Relaxed surfaces of KSb6Ca11 (P4/nmm)

Miller indices refer to the conventional cell with roughly a = 4.8 Å, c = 50.5 Å. A slab's termination, or an adsorbate's site, needn't be the most stable one. Unless it was free, the lattice is the bulk crystal's, which may come from another functional.

A (001) slab (22 Ca, 2 K and 12 Sb atoms, net moment 2 μB), relaxed in r2SCAN+rVV10:
36
Lattice="4.7589 0 0 0 4.7589 0 0 0 64.1337" pbc="T T F"
K 3.569 3.569 7.806
Sb 1.19 1.19 9.101
Ca 3.569 1.19 11.126
Ca 1.19 3.569 11.126
Sb 1.19 1.19 13.485
Ca 3.569 3.569 14.169
Ca 1.19 1.19 16.64
Sb 3.569 3.569 17.323
Ca 3.569 1.19 19.571
Ca 1.19 3.569 19.571
Sb 3.569 3.569 21.828
Ca 1.19 1.19 22.497
Ca 3.569 3.569 24.974
Sb 1.19 1.19 25.649
Ca 3.569 1.19 27.902
Ca 1.19 3.569 27.902
Sb 1.19 1.19 30.156
Ca 3.569 3.569 30.828
Ca 1.19 1.19 33.305
Sb 3.569 3.569 33.977
Ca 3.569 1.19 36.232
Ca 1.19 3.569 36.232
Sb 3.569 3.569 38.484
Ca 1.19 1.19 39.159
Ca 3.569 3.569 41.637
Sb 1.19 1.19 42.306
Ca 3.569 1.19 44.563
Ca 1.19 3.569 44.563
Sb 1.19 1.19 46.811
Ca 3.569 3.569 47.493
Ca 1.19 1.19 49.965
Sb 3.569 3.569 50.648
Ca 3.569 1.19 53.008
Ca 1.19 3.569 53.008
Sb 3.569 3.569 55.033
K 1.19 1.19 56.328

A (113) slab (88 Ca, 8 K and 48 Sb atoms, net moment 7.6 μB), relaxed in r2SCAN+rVV10 with the first 54 atoms held:
144
Lattice="6.7301 0 0 3.365 51.8722 0 0 0 28.8578" pbc="T T F"
Ca 3.365 40.87 12.139
Ca 6.73 23.877 12.198
Ca 3.365 6.878 12.256
Sb 3.365 24.536 12.329
Sb 6.73 41.54 12.272
Sb 6.73 7.545 12.388
Ca 5.048 35.244 12.738
Ca 8.413 35.244 12.738
Ca 1.683 1.142 12.833
Ca 5.048 1.142 12.833
Ca 1.683 18.249 12.797
Ca 5.048 18.249 12.797
Sb 6.73 45.829 13.123
Sb 3.365 28.956 13.206
Sb 6.73 11.965 13.265
Ca 6.73 29.618 13.337
Ca 3.365 12.621 13.395
K 3.365 47.139 13.383
Ca 3.365 32.047 13.819
K 6.73 49.402 13.832
Ca 6.73 15.051 13.878
Sb 6.73 32.704 13.949
Sb 3.365 15.712 14.009
Sb 3.365 50.712 14.092
Ca 5.048 26.419 14.418
Ca 8.413 26.419 14.418
Ca 5.048 43.526 14.381
Ca 8.413 43.526 14.381
Ca 1.683 9.424 14.476
Ca 5.048 9.424 14.476
Sb 6.73 37.123 14.826
Sb 6.73 3.128 14.943
Sb 3.365 20.133 14.886
Ca 6.73 20.792 15.017
Ca 3.365 37.79 14.959
Ca 3.365 3.799 15.076
Ca 6.73 40.215 15.44
Ca 3.365 23.222 15.499
Ca 6.73 6.224 15.557
Sb 6.73 23.881 15.629
Sb 3.365 40.885 15.573
Sb 3.365 6.89 15.689
Ca 5.048 34.59 16.039
Ca 8.413 34.59 16.039
Ca 1.683 0.487 16.134
Ca 5.048 0.487 16.134
Ca 1.683 17.594 16.097
Ca 5.048 17.594 16.097
Sb 3.365 45.174 16.424
Sb 6.73 28.301 16.507
Sb 3.365 11.31 16.566
Ca 3.365 28.963 16.638
Ca 6.73 11.966 16.696
K 6.73 46.484 16.684
Ca 3.997 44.536 7.681
Ca 7.695 27.684 7.892
Ca 4.338 10.736 7.955
Sb 6.714 38.347 8.43
Sb 3.365 21.386 8.493
Sb 6.732 4.443 8.563
Ca 6.725 22.018 8.649
Ca 3.338 38.981 8.591
Ca 3.362 5.092 8.734
Ca 3.337 24.412 9.088
Sb 6.737 25.067 9.145
Ca 6.676 41.36 9.113
Sb 3.321 42.007 9.145
Ca 6.702 7.449 9.166
Sb 3.376 8.126 9.202
Ca 5.015 35.894 9.306
Ca 8.415 35.892 9.306
Ca 1.745 2.031 9.439
Ca 4.988 2.033 9.44
Ca 1.662 18.923 9.364
Ca 5.065 18.921 9.363
Sb 3.396 46.597 9.662
K 6.749 47.824 9.847
Sb 6.734 29.643 10.038
Sb 3.366 12.673 10.109
Ca 3.333 30.24 10.215
Ca 6.701 13.258 10.271
K 3.376 50.023 10.542
Sb 6.734 51.457 10.551
Sb 6.729 16.381 10.719
Ca 6.722 32.633 10.724
Sb 3.359 33.355 10.668
Ca 3.361 15.652 10.781
Ca 8.369 44.288 10.808
Ca 5.051 27.097 10.918
Ca 1.687 10.117 10.987
Ca 5.012 44.254 11.027
Ca 5.005 10.069 11.236
Ca 8.369 27.049 11.172
Sb 6.729 20.735 11.646
Sb 3.358 37.712 11.585
Ca 3.365 21.441 11.723
Ca 6.725 38.431 11.671
Sb 3.365 3.765 11.756
Ca 6.731 4.444 11.834
Ca 6.728 31.398 17.11
Ca 3.364 14.401 17.171
Sb 6.729 15.111 17.248
Sb 3.362 32.1 17.191
K 3.366 48.744 17.259
Sb 6.732 50.054 17.448
Ca 1.64 8.785 17.723
Ca 5.004 25.785 17.662
Ca 8.372 42.96 17.774
Ca 1.685 25.742 17.921
Ca 5.05 8.743 17.976
Ca 5.002 42.926 18.011
Ca 6.727 3.211 18.114
Ca 3.36 20.198 18.116
Sb 3.356 36.449 18.121
Ca 6.712 37.186 18.055
Sb 3.366 2.456 18.244
Sb 6.728 19.469 18.174
Ca 3.315 39.588 18.461
Ca 6.7 22.592 18.625
Ca 3.338 5.581 18.685
Sb 6.689 40.175 18.674
Sb 3.367 23.184 18.792
Sb 6.735 6.193 18.853
Ca 1.662 16.921 19.531
Ca 5.064 16.922 19.531
Ca 5.022 33.911 19.471
Ca 8.425 33.914 19.47
Ca 5.077 51.621 19.54
Ca 8.394 51.615 19.54
Sb 3.374 27.759 19.695
Ca 6.699 28.424 19.741
Sb 6.737 10.771 19.751
Ca 3.334 11.426 19.801
Sb 6.77 44.639 19.927
Ca 6.724 13.821 20.245
Ca 3.357 30.815 20.186
K 3.386 45.968 20.154
Sb 6.727 31.447 20.342
Sb 3.364 14.457 20.399
Ca 4.338 25.139 20.938
K 6.745 48.184 20.915
Sb 3.375 49.606 20.905
Ca 0.954 8.148 21.001
Ca 7.38 41.986 20.985

A (103) slab (66 Ca, 6 K and 36 Sb atoms, net moment 4.7 μB), relaxed in r2SCAN+rVV10:
108
Lattice="4.7589 0 0 0 52.8454 0 0 0 29.4278" pbc="T T F"
Ca 3.569 1.365 7.575
Ca 3.569 18.713 7.683
Ca 3.569 36.055 7.771
K 3.569 48.255 8.511
Ca 1.19 21.635 9.018
Ca 1.19 4.283 9.072
Ca 1.19 39.01 9.109
Ca 3.569 13.154 9.229
Ca 3.569 30.509 9.276
Sb 3.569 51.694 9.342
Ca 3.569 44.119 9.45
Sb 3.569 16.102 9.646
Sb 1.19 7.254 9.67
Ca 3.569 9.262 9.744
Sb 1.19 24.59 9.711
Sb 3.569 33.448 9.711
Ca 3.569 26.619 9.791
Sb 1.19 41.913 9.822
Ca 1.19 0.702 9.935
Ca 1.19 18.124 10.13
Ca 1.19 35.479 10.213
Sb 1.19 46.253 10.157
Sb 1.19 11.708 10.58
Sb 1.19 29.05 10.62
Sb 3.569 2.971 10.704
Sb 3.569 20.348 10.722
Sb 3.569 37.684 10.778
K 1.19 49.722 11.444
Ca 3.569 6.068 11.641
Ca 1.19 14.802 11.747
Ca 3.569 23.438 11.669
Ca 3.569 40.845 11.723
Ca 1.19 32.157 11.801
Ca 1.19 43.926 12.223
Ca 3.569 0.005 12.314
Ca 1.19 8.896 12.303
Ca 1.19 26.254 12.345
Ca 3.569 17.596 12.467
Ca 3.569 34.961 12.53
K 3.569 46.914 13.083
Ca 1.19 2.972 13.229
Ca 3.569 11.678 13.172
Ca 3.569 29.038 13.218
Ca 1.19 20.391 13.251
Ca 1.19 37.794 13.316
Sb 1.19 6.07 14.075
Sb 3.569 14.729 14.143
Sb 1.19 23.427 14.133
Sb 3.569 32.076 14.194
Sb 1.19 40.827 14.234
Sb 3.569 50.331 14.202
Ca 3.569 8.24 14.636
Ca 1.19 16.952 14.747
Ca 3.569 25.608 14.681
Ca 3.569 43.131 14.709
Ca 1.19 52.274 14.719
Ca 1.19 34.32 14.792
Sb 3.569 1.733 15.193
Sb 1.19 10.484 15.233
Sb 1.19 45.074 15.226
Sb 3.569 19.134 15.295
Sb 1.19 27.831 15.285
Sb 3.569 36.49 15.352
Ca 3.569 4.767 16.112
Ca 1.19 13.522 16.21
Ca 3.569 22.169 16.177
Ca 3.569 39.588 16.199
Ca 1.19 30.882 16.256
K 1.19 48.492 16.345
Ca 1.19 7.599 16.897
Ca 1.19 24.964 16.961
Ca 3.569 16.306 17.083
Ca 3.569 33.664 17.125
Ca 1.19 42.555 17.114
Ca 3.569 51.48 17.205
Ca 3.569 10.403 17.626
Ca 1.19 1.716 17.704
Ca 3.569 27.758 17.681
Ca 1.19 19.122 17.759
Ca 1.19 36.493 17.786
K 3.569 45.684 17.984
Sb 1.19 4.877 18.65
Sb 1.19 22.212 18.706
Sb 1.19 39.589 18.724
Sb 3.569 13.51 18.807
Sb 3.569 30.852 18.848
Ca 3.569 7.081 19.215
Ca 3.569 24.437 19.298
Sb 3.569 49.153 19.27
Ca 3.569 41.859 19.493
Sb 3.569 0.647 19.606
Ca 1.19 15.941 19.637
Sb 1.19 9.113 19.717
Sb 3.569 17.97 19.717
Ca 1.19 33.298 19.683
Sb 1.19 26.459 19.782
Sb 3.569 35.306 19.757
Ca 1.19 51.287 19.978
Sb 1.19 43.711 20.086
Ca 1.19 12.052 20.152
Ca 1.19 29.407 20.199
Ca 3.569 3.55 20.319
Ca 3.569 20.925 20.409
Ca 3.569 38.277 20.356
K 1.19 47.15 20.917
Ca 1.19 6.505 21.656
Ca 1.19 23.848 21.745
Ca 1.19 41.196 21.853

A (117) slab (88 Ca, 8 K and 48 Sb atoms, net moment 7.4 μB), relaxed in r2SCAN+rVV10 with the first 58 atoms held:
144
Lattice="6.7301 0 0 3.365 56.0684 0 0 0 28.1169" pbc="T T F"
Sb 3.365 20.646 11.729
Ca 1.683 8.921 11.863
Ca 5.048 8.921 11.863
Ca 6.73 21.255 12.011
Sb 3.365 53.379 12.051
Ca 3.365 5.556 12.159
Sb 3.365 29.616 12.174
Ca 1.683 17.893 12.309
Ca 5.048 17.893 12.309
Sb 6.73 6.173 12.445
Ca 6.73 30.228 12.457
Ca 3.365 14.53 12.606
Sb 3.365 38.586 12.618
Ca 1.683 26.866 12.754
Ca 5.048 26.866 12.754
Sb 6.73 15.142 12.889
Ca 6.73 39.203 12.904
Sb 3.365 47.448 13.013
Ca 3.365 23.503 13.052
Ca 5.048 35.838 13.2
Ca 8.413 35.838 13.2
Sb 6.73 24.113 13.334
Ca 3.365 32.476 13.498
K 6.73 48.66 13.574
Ca 5.048 44.914 13.694
Ca 8.413 44.914 13.694
Sb 6.73 33.084 13.779
Sb 6.73 1.278 13.887
Ca 3.365 41.446 13.942
Ca 3.365 1.899 14.174
Sb 6.73 42.067 14.23
Sb 6.73 10.261 14.338
Ca 5.048 54.5 14.423
Ca 8.413 54.5 14.423
K 3.365 50.753 14.543
Ca 3.365 10.869 14.619
Sb 6.73 19.232 14.783
Ca 1.683 7.507 14.917
Ca 5.048 7.507 14.917
Ca 3.365 19.842 15.065
Sb 6.73 51.966 15.104
Ca 6.73 4.142 15.213
Sb 6.73 28.203 15.228
Ca 1.683 16.479 15.362
Ca 5.048 16.479 15.362
Sb 3.365 4.759 15.499
Ca 3.365 28.815 15.511
Ca 6.73 13.117 15.66
Sb 6.73 37.172 15.672
Ca 1.683 25.452 15.808
Ca 5.048 25.452 15.808
Sb 3.365 13.729 15.943
Ca 3.365 37.789 15.958
Ca 6.73 22.09 16.106
Sb 6.73 46.034 16.066
Ca 5.048 34.424 16.254
Ca 8.413 34.424 16.254
Sb 3.365 22.699 16.388
Sb 6.73 4.101 7.984
Ca 1.746 1.563 8.222
Ca 4.984 1.563 8.222
Ca 3.365 4.731 8.299
Sb 6.73 13.006 8.431
K 3.365 53.51 8.377
Ca 1.703 10.409 8.696
Ca 5.027 10.409 8.696
Ca 3.365 13.622 8.723
Sb 6.73 54.993 8.69
Sb 6.73 21.977 8.857
Ca 1.703 19.375 9.132
Ca 5.027 19.375 9.132
Ca 3.365 22.605 9.135
Ca 6.73 6.842 9.291
Sb 6.73 30.947 9.303
Sb 3.365 7.639 9.419
Ca 1.703 28.348 9.578
Ca 5.027 28.348 9.578
Ca 3.365 31.579 9.581
Ca 6.73 15.782 9.718
Sb 6.73 39.915 9.745
Sb 6.73 48.754 9.809
Sb 3.365 16.573 9.863
Ca 5.027 37.32 10.028
Ca 8.433 37.32 10.028
Ca 3.365 40.562 10.021
Ca 6.73 24.754 10.157
Sb 3.365 25.544 10.306
K 3.365 49.979 10.474
Ca 6.73 33.728 10.603
Ca 5.028 46.433 10.584
Ca 8.432 46.433 10.584
Sb 3.365 34.515 10.75
Sb 3.365 2.682 10.9
Ca 6.73 42.664 11.111
Ca 6.73 3.277 11.17
Sb 3.365 43.505 11.191
Ca 5.056 55.909 11.247
Ca 8.405 55.909 11.247
Sb 3.365 11.635 11.33
K 6.73 52.132 11.269
Ca 6.73 12.26 11.58
Ca 6.73 31.085 16.537
Sb 3.365 31.711 16.787
K 3.365 47.282 16.848
Ca 6.73 40.068 16.947
Ca 5.039 43.505 16.87
Ca 8.421 43.505 16.87
Sb 6.73 55.908 16.926
Ca 6.73 0.682 17.005
Sb 3.365 40.663 17.217
Sb 3.365 8.83 17.367
Ca 6.73 9.617 17.514
Ca 5.067 52.981 17.533
Ca 8.393 52.981 17.533
K 6.73 49.434 17.643
Sb 3.365 17.801 17.811
Ca 6.73 18.591 17.96
Ca 3.365 2.783 18.096
Ca 1.703 6.025 18.089
Ca 5.027 6.025 18.089
Sb 3.365 26.772 18.254
Sb 3.365 50.66 18.308
Sb 6.73 3.43 18.372
Ca 6.73 27.563 18.399
Ca 3.365 11.766 18.536
Ca 1.703 14.997 18.539
Ca 5.027 14.997 18.539
Sb 3.365 35.706 18.698
Sb 6.73 12.398 18.814
Ca 6.73 36.503 18.826
Ca 3.365 20.74 18.982
Ca 1.703 23.97 18.985
Ca 5.027 23.97 18.985
Sb 6.73 21.368 19.26
Ca 3.365 29.723 19.394
Ca 5.027 32.936 19.421
Ca 8.433 32.936 19.421
Sb 3.365 44.42 19.427
Sb 6.73 30.339 19.686
K 6.73 45.904 19.739
Ca 3.365 38.614 19.818
Ca 4.984 41.782 19.895
Ca 8.476 41.782 19.895
Sb 6.73 39.244 20.133

A (116) slab (88 Ca, 8 K and 48 Sb atoms, net moment 7.3 μB), relaxed in r2SCAN+rVV10 with the first 72 atoms held:
144
Lattice="6.7301 0 0 0 54.7399 0 0 0 26.7796" pbc="T T F"
Sb 3.365 43.117 10.908
Sb 3.365 34.248 11.008
Sb 3.365 16.286 11.121
Sb 3.365 25.267 11.065
Sb 3.365 7.304 11.178
Sb 3.365 53.05 11.229
Ca 0 25.894 11.314
Ca 0 34.879 11.259
Ca 0 7.926 11.424
Ca 0 16.91 11.369
K 0 44.359 11.401
Ca 0 53.685 11.481
Ca 1.683 31.536 11.743
Ca 5.048 31.536 11.743
Ca 1.683 40.626 11.729
Ca 5.048 40.626 11.729
Ca 1.683 22.553 11.798
Ca 5.048 22.553 11.798
Ca 1.683 4.586 11.909
Ca 5.048 4.586 11.909
Ca 1.683 13.57 11.854
Ca 5.048 13.57 11.854
Ca 1.683 50.237 11.923
Ca 5.048 50.237 11.923
Ca 3.365 28.196 12.227
Ca 3.365 37.177 12.171
Ca 3.365 10.229 12.338
Ca 3.365 19.213 12.283
K 3.365 46.503 12.251
Ca 3.365 1.243 12.393
Sb 0 37.813 12.423
Sb 0 19.837 12.531
Sb 0 28.819 12.474
Sb 0 1.875 12.644
Sb 0 10.856 12.587
Sb 0 47.745 12.744
Sb 0 41.876 14.036
Sb 0 33.006 14.136
Sb 0 15.044 14.249
Sb 0 24.026 14.193
Sb 0 6.063 14.305
Ca 3.365 24.653 14.442
Ca 3.365 33.638 14.387
Sb 0 51.809 14.357
Ca 3.365 15.669 14.497
K 3.365 43.118 14.528
Ca 3.365 6.685 14.552
Ca 3.365 52.444 14.609
Ca 1.683 21.312 14.926
Ca 5.048 21.312 14.926
Ca 1.683 30.295 14.87
Ca 5.048 30.295 14.87
Ca 1.683 39.384 14.857
Ca 5.048 39.384 14.857
Ca 1.683 3.345 15.037
Ca 5.048 3.345 15.037
Ca 1.683 12.328 14.981
Ca 5.048 12.328 14.981
Ca 1.683 48.996 15.051
Ca 5.048 48.996 15.051
Ca 0 35.936 15.299
Ca 0 17.971 15.411
Ca 0 26.955 15.355
K 0 45.262 15.379
Ca 0 0.002 15.521
Ca 0 8.988 15.466
Sb 3.365 27.577 15.602
Sb 3.365 36.571 15.551
Sb 3.365 9.614 15.715
Sb 3.365 18.596 15.658
Sb 3.365 0.634 15.771
Sb 3.365 46.504 15.872
Sb 0 44.257 7.646
K 3.365 45.668 7.759
Sb 0 26.437 8.125
Sb 0 35.418 8.069
Sb 0 8.48 8.235
Sb 0 17.455 8.18
Ca 3.365 36.078 8.305
Sb 0 54.263 8.28
Ca 3.365 18.097 8.423
Ca 3.365 27.081 8.367
Ca 3.365 9.118 8.479
Ca 1.703 23.855 8.543
Ca 5.027 23.855 8.543
Ca 1.703 32.841 8.491
Ca 5.027 32.841 8.491
Ca 1.706 41.998 8.544
Ca 5.024 41.998 8.544
Ca 3.365 0.182 8.551
Ca 1.703 14.873 8.598
Ca 5.027 14.873 8.598
Ca 1.703 5.898 8.654
Ca 5.027 5.898 8.654
Ca 1.742 51.721 8.712
Ca 4.988 51.721 8.712
K 0 47.577 9.104
Ca 0 20.301 9.322
Ca 0 29.285 9.267
Ca 0 38.245 9.267
Sb 3.365 39.082 9.313
Ca 0 2.352 9.441
Ca 0 11.321 9.379
Sb 3.365 21.098 9.427
Sb 3.365 30.079 9.372
Sb 3.365 49.115 9.388
Sb 3.365 3.159 9.537
Sb 3.365 12.119 9.482
Sb 3.365 31.722 17.243
Sb 3.365 22.762 17.297
Ca 0 32.529 17.339
Sb 3.365 4.802 17.408
Sb 3.365 13.783 17.353
Ca 0 23.561 17.401
Sb 3.365 40.506 17.392
Ca 0 5.596 17.513
Ca 0 14.58 17.457
Sb 3.365 50.54 17.466
Ca 0 51.376 17.513
K 0 42.045 17.676
Ca 1.703 28.983 18.126
Ca 5.027 28.983 18.126
Ca 1.742 37.901 18.068
Ca 4.988 37.901 18.068
Ca 1.703 11.026 18.237
Ca 5.027 11.026 18.237
Ca 1.703 20.009 18.181
Ca 5.027 20.009 18.181
Ca 3.365 34.699 18.229
Ca 1.706 47.623 18.235
Ca 5.024 47.623 18.235
Ca 1.703 2.041 18.289
Ca 5.027 2.041 18.289
Ca 3.365 25.763 18.301
Ca 3.365 7.8 18.413
Ca 3.365 16.784 18.357
Sb 0 26.402 18.545
Sb 0 35.358 18.5
Ca 3.365 53.543 18.475
Sb 0 17.426 18.599
Sb 0 8.445 18.655
Sb 0 54.204 18.71
K 3.365 43.954 19.021
Sb 0 45.364 19.133

A (101) slab (66 Ca, 6 K and 36 Sb atoms, net moment 0.4 μB), relaxed in r2SCAN+rVV10 with the first 54 atoms held:
108
Lattice="4.7589 0 0 0 51.1025 0 0 0 31.305" pbc="T T F"
K 1.19 0.594 12.206
Ca 3.569 26.23 12.214
Ca 3.569 3.929 12.518
Ca 1.19 29.144 12.487
Ca 1.19 6.958 12.801
Ca 3.569 32.058 12.759
Sb 1.19 10.096 13.095
Sb 3.569 35.191 13.052
Ca 3.569 12.336 13.304
Ca 1.19 37.437 13.262
Sb 1.19 14.582 13.515
Sb 3.569 39.677 13.472
Ca 1.19 17.715 13.808
Ca 3.569 42.815 13.765
Ca 1.19 45.844 14.049
Ca 3.569 20.629 14.08
Ca 1.19 23.542 14.353
K 3.569 49.179 14.361
Sb 1.19 26.678 14.646
Sb 3.569 1.703 14.7
Ca 1.19 3.708 14.887
Ca 3.569 28.922 14.856
Sb 3.569 6.056 15.107
Sb 1.19 31.165 15.066
Ca 3.569 9.198 15.401
Ca 1.19 34.303 15.359
Ca 3.569 37.216 15.631
Ca 1.19 12.114 15.674
Ca 3.569 15.027 15.946
Ca 1.19 40.132 15.904
Sb 3.569 18.165 16.239
Sb 1.19 43.274 16.198
Ca 1.19 20.407 16.449
Ca 3.569 45.622 16.418
Sb 1.19 47.627 16.605
Sb 3.569 22.652 16.659
K 1.19 0.151 16.944
Ca 3.569 25.787 16.952
Ca 1.19 28.701 17.225
Ca 3.569 3.486 17.256
Ca 1.19 6.515 17.54
Ca 3.569 31.615 17.497
Sb 1.19 9.653 17.833
Sb 3.569 34.748 17.79
Ca 3.569 11.893 18.043
Ca 1.19 36.994 18.001
Sb 3.569 39.233 18.21
Sb 1.19 14.139 18.253
Ca 1.19 17.272 18.546
Ca 3.569 42.372 18.504
Ca 3.569 20.186 18.818
Ca 1.19 45.401 18.787
Ca 1.19 23.099 19.091
K 3.569 48.735 19.099
Ca 3.569 4.325 7.574
Ca 3.569 12.787 8.133
Ca 1.19 7.494 8.477
Sb 1.19 10.569 8.551
Sb 1.19 14.923 8.956
Ca 3.569 21.164 8.967
Ca 1.19 17.932 9.36
K 3.569 49.716 9.67
Sb 3.569 2.195 9.801
Ca 1.19 24.154 9.843
Ca 3.569 29.4 9.754
Ca 1.19 4.113 10.023
Sb 1.19 27.173 10.172
Sb 3.569 6.501 10.356
Ca 3.569 9.68 10.621
Sb 1.19 31.509 10.576
Ca 3.569 37.609 10.62
Ca 1.19 12.547 10.869
Ca 1.19 34.531 10.85
Ca 3.569 15.416 11.143
Ca 3.569 45.823 11.214
Sb 3.569 18.629 11.445
Ca 1.19 20.853 11.625
Ca 1.19 40.708 11.55
Sb 1.19 47.998 11.657
Sb 1.19 43.663 11.768
Sb 3.569 23.059 11.875
Sb 1.19 26.271 19.43
Sb 3.569 5.667 19.537
Sb 3.569 1.332 19.648
Ca 3.569 28.477 19.681
Ca 3.569 8.622 19.755
Sb 1.19 30.701 19.86
Ca 1.19 3.507 20.091
Ca 1.19 33.914 20.162
Ca 3.569 36.783 20.436
Ca 3.569 14.799 20.455
Ca 1.19 11.721 20.685
Sb 3.569 17.821 20.729
Ca 1.19 39.65 20.684
Sb 1.19 42.828 20.95
Sb 3.569 22.156 21.133
Ca 3.569 45.216 21.282
Ca 3.569 25.176 21.462
Sb 1.19 47.135 21.504
Ca 1.19 19.929 21.551
K 1.19 50.716 21.635
Ca 3.569 31.398 21.945
Ca 1.19 28.166 22.338
Sb 3.569 34.407 22.349
Sb 3.569 38.761 22.754
Ca 3.569 41.836 22.828
Ca 1.19 36.543 23.172
Ca 1.19 45.005 23.731

A (113) slab (88 Ca, 8 K and 48 Sb atoms, net moment 7.5 μB), relaxed in r2SCAN+rVV10 with the first 54 atoms held:
144
Lattice="6.7301 0 0 3.365 51.8722 0 0 0 28.8214" pbc="T T F"
Ca 6.73 41.525 12.103
Ca 6.73 7.533 12.22
Ca 3.365 24.531 12.162
Sb 3.365 42.195 12.236
Sb 6.73 25.19 12.292
Sb 3.365 8.2 12.352
Ca 5.048 35.899 12.702
Ca 8.413 35.899 12.702
Ca 1.683 1.797 12.797
Ca 5.048 1.797 12.797
Ca 1.683 18.904 12.76
Ca 5.048 18.904 12.76
Sb 3.365 46.483 13.086
Sb 3.365 12.62 13.229
Sb 6.73 29.611 13.169
Ca 3.365 30.272 13.301
K 6.73 47.794 13.346
Ca 6.73 13.276 13.359
Ca 3.365 15.706 13.841
Ca 6.73 32.702 13.783
K 3.365 50.057 13.795
Sb 3.365 33.359 13.913
Sb 6.73 16.367 13.972
Sb 6.73 51.367 14.055
Ca 5.048 44.181 14.345
Ca 8.413 44.181 14.345
Ca 1.683 10.079 14.44
Ca 5.048 10.079 14.44
Ca 5.048 27.074 14.381
Ca 8.413 27.074 14.381
Sb 6.73 20.788 14.849
Sb 3.365 37.778 14.79
Sb 3.365 3.783 14.906
Ca 6.73 38.445 14.922
Ca 6.73 4.453 15.039
Ca 3.365 21.447 14.98
Ca 3.365 40.87 15.403
Ca 3.365 6.878 15.52
Ca 6.73 23.877 15.462
Sb 6.73 41.54 15.536
Sb 3.365 24.536 15.593
Sb 6.73 7.545 15.653
Ca 5.048 35.244 16.002
Ca 8.413 35.244 16.002
Ca 1.683 1.142 16.097
Ca 5.048 1.142 16.097
Ca 1.683 18.249 16.061
Ca 5.048 18.249 16.061
Sb 6.73 45.829 16.387
Sb 6.73 11.965 16.529
Sb 3.365 28.956 16.47
Ca 6.73 29.618 16.601
K 3.365 47.139 16.647
Ca 3.365 12.621 16.66
Ca 5.024 28.337 7.692
Ca 8.435 28.337 7.691
Ca 0.969 11.396 7.919
Sb 3.365 38.959 8.398
Sb 3.365 5.105 8.531
Sb 6.729 22.061 8.469
Ca 3.364 22.72 8.601
Ca 6.73 39.698 8.579
Ca 6.724 5.754 8.696
Ca 6.73 25.089 9.009
Sb 3.365 25.844 9.023
Ca 3.336 8.11 9.13
Ca 3.365 41.916 9.059
Sb 6.74 8.786 9.166
Sb 6.729 42.723 9.169
Ca 1.702 19.596 9.324
Ca 5.026 19.596 9.323
Ca 5.069 36.538 9.274
Ca 8.391 36.538 9.275
Ca 1.621 2.696 9.404
Ca 5.107 2.694 9.403
K 3.365 48.53 9.748
Sb 3.365 30.227 9.847
Sb 6.729 47.265 9.801
Sb 6.732 13.332 10.072
Ca 3.336 13.921 10.236
Ca 6.73 30.918 10.171
Sb 6.73 0.256 10.518
K 6.73 50.71 10.488
Sb 6.73 33.998 10.639
Ca 6.726 16.315 10.741
Sb 3.364 17.047 10.674
Ca 3.365 33.253 10.672
Ca 5.096 44.892 10.892
Ca 8.364 44.893 10.892
Ca 5.051 10.776 10.951
Ca 5.035 27.724 11.059
Ca 8.424 27.724 11.059
Ca 1.64 10.727 11.199
Sb 3.365 21.407 11.601
Sb 6.73 38.351 11.554
Ca 3.365 39.071 11.639
Sb 6.728 4.424 11.721
Ca 6.73 22.088 11.695
Ca 3.365 5.101 11.799
Ca 6.73 15.059 17.133
Ca 3.365 32.074 17.082
Sb 6.73 32.772 17.13
Sb 3.364 15.758 17.205
K 6.73 49.406 17.188
Sb 3.365 50.689 17.4
Ca 5.006 9.438 17.688
Ca 5.057 43.564 17.788
Ca 8.403 43.564 17.79
Ca 1.685 9.395 17.939
Ca 5.076 26.394 17.963
Ca 8.383 26.394 17.964
Ca 3.365 37.864 18.025
Ca 3.361 3.856 18.083
Sb 3.365 20.093 18.124
Ca 6.73 20.863 18.072
Sb 6.73 37.122 18.066
Sb 6.729 3.091 18.218
Ca 6.73 40.251 18.433
Ca 6.702 6.226 18.646
Ca 3.365 23.191 18.553
Sb 6.73 23.833 18.633
Sb 3.369 6.841 18.815
Sb 3.365 40.87 18.779
Ca 5.068 34.605 19.428
Ca 8.391 34.604 19.426
Ca 1.66 0.357 19.5
Ca 5.069 0.357 19.5
Ca 1.7 17.569 19.489
Ca 5.028 17.567 19.487
Sb 6.729 28.5 19.555
Sb 3.373 11.418 19.715
Ca 3.366 29.173 19.722
Ca 6.7 12.081 19.763
Ca 6.73 31.493 20.131
Sb 3.365 45.004 20.125
K 6.73 46.599 20.081
Ca 3.36 14.473 20.208
Sb 3.364 32.173 20.304
Sb 6.73 15.105 20.361
Sb 6.73 50.189 20.834
Ca 4.312 8.796 20.964
Ca 5.014 42.526 21.032
Ca 8.45 42.524 21.035
K 3.364 48.774 20.969
